Relaxed structures from a DFT study of gaseous Ni(CO)2(N2); name: dicarbonyl(dinitrogen)nickel

They can include metastable forms and fragments. An ion may have rearranged or come apart. Learned potentials proposed many of the starting structures.

The neutral form of Ni(CO)2(N2) (2 C, 2 N, 1 Ni and 2 O atoms, singlet), relaxed in ωB97X-D3(BJ):
7
pbc="F F F"
Ni 0.004 0.003 -0.006
C 0.8 -1.036 -1.226
O 1.328 -1.629 -2.04
C 0.026 1.784 -0.181
O 0.082 2.906 -0.36
N -0.867 -0.786 1.478
N -1.372 -1.243 2.336

The cation of Ni(CO)2(N2) (2 C, 2 N, 1 Ni and 2 O atoms, charge +1, doublet), relaxed in ωB97X-D3(BJ):
7
pbc="F F F"
Ni 0.256 0.231 -0.372
C 0.947 -1.34 -1.309
O 1.345 -2.231 -1.851
C -0.12 2.093 0.093
O -0.33 3.158 0.35
N -0.777 -0.708 1.144
N -1.322 -1.204 1.946

The anion of Ni(CO)2(N2) (2 C, 2 N, 1 Ni and 2 O atoms, charge -1, doublet), relaxed in ωB97X-D3(BJ):
7
pbc="F F F"
Ni -0.021 0.004 -0.002
C -0.56 0.581 -1.573
O -0.964 0.971 -2.591
C -1.098 -0.076 1.386
O -1.849 -0.109 2.273
N 1.716 -0.525 0.194
N 2.777 -0.846 0.313
